Relaxed point defects in Ba4AlSi3 (Pmm2)

Each is one defect in a periodic cell, named by the atoms that it adds and removes. Nearby atoms may have rearranged, and its site needn't be the most stable one. Unless it was free, the lattice is the bulk crystal's, which may come from another functional.

One interstitial O atom (Al8Ba32OSi24, net moment 1.8 μB), relaxed in r2SCAN with the lattice free:
65
Lattice="-8.4891 -10.1549 -0.0046 8.4891 -0.0056 -12.3533 16.9783 -20.321 -24.716" pbc="T T T"
Si 16.981 -27.923 -34.716
Si 21.224 -22.838 -34.716
Ba 16.981 -22.852 -31.09
Ba 21.216 -17.758 -31.058
Si 14.859 -25.394 -30.068
Si 19.103 -20.316 -30.06
Al 12.747 -25.368 -28.617
Al 16.981 -20.3 -28.63
Ba 10.622 -27.926 -27.493
Ba 10.61 -22.864 -27.496
Ba 14.856 -22.839 -27.498
Ba 14.85 -17.771 -27.488
Ba 8.492 -25.379 -24.701
Ba 12.746 -20.293 -24.691
Ba 12.732 -15.224 -24.695
Si 10.609 -22.829 -23.758
Si 14.864 -12.674 -23.753
Si 10.627 -17.755 -23.725
Si 14.86 -17.761 -23.736
Si 8.492 -22.851 -22.363
Si 12.738 -12.677 -22.358
Si 8.492 -17.751 -22.343
Si 12.744 -17.76 -22.338
Ba 6.361 -25.365 -21.402
Ba 6.368 -20.302 -21.39
Ba 10.615 -20.302 -21.39
Ba 10.623 -15.222 -21.386
Ba 8.492 -17.768 -18.735
Ba 8.492 -12.742 -18.736
Ba 12.741 -12.685 -18.709
Ba 12.745 -7.598 -18.7
Si 6.369 -20.31 -17.707
Si 6.366 -15.239 -17.699
Si 10.617 -15.239 -17.699
Si 10.634 -10.147 -17.72
Al 8.492 -10.18 -16.456
Al 4.243 -20.297 -16.255
Al 4.236 -15.208 -16.259
Al 8.492 -15.245 -16.269
Ba 2.022 -17.855 -15.113
Ba 2.127 -12.678 -15.14
Ba 6.373 -12.703 -15.138
Ba 6.472 -7.7 -15.108
O 8.492 -9.408 -14.855
Ba 8.492 -10.087 -12.365
Ba 0.002 -15.217 -12.336
Ba 0.002 -10.141 -12.336
Ba 4.237 -10.133 -12.333
Ba 4.251 -5.063 -12.337
Si 2.123 -12.675 -11.384
Si 2.123 -7.6 -11.378
Si 6.356 -7.595 -11.367
Si 6.371 -2.52 -11.379
Si 0.002 -12.679 -9.994
Si 4.239 -7.6 -9.98
Ba -2.129 -15.216 -9.033
Ba -2.119 -10.146 -9.024
Ba 2.123 -10.146 -9.024
Ba 2.133 -5.05 -9.039
Ba 0.002 -7.522 -6.466
Ba 4.242 -2.525 -6.351
Si -2.14 -10.141 -5.367
Si 2.124 -5.073 -5.352
Al -4.238 -10.137 -3.897
Al 0.002 -5.051 -3.914
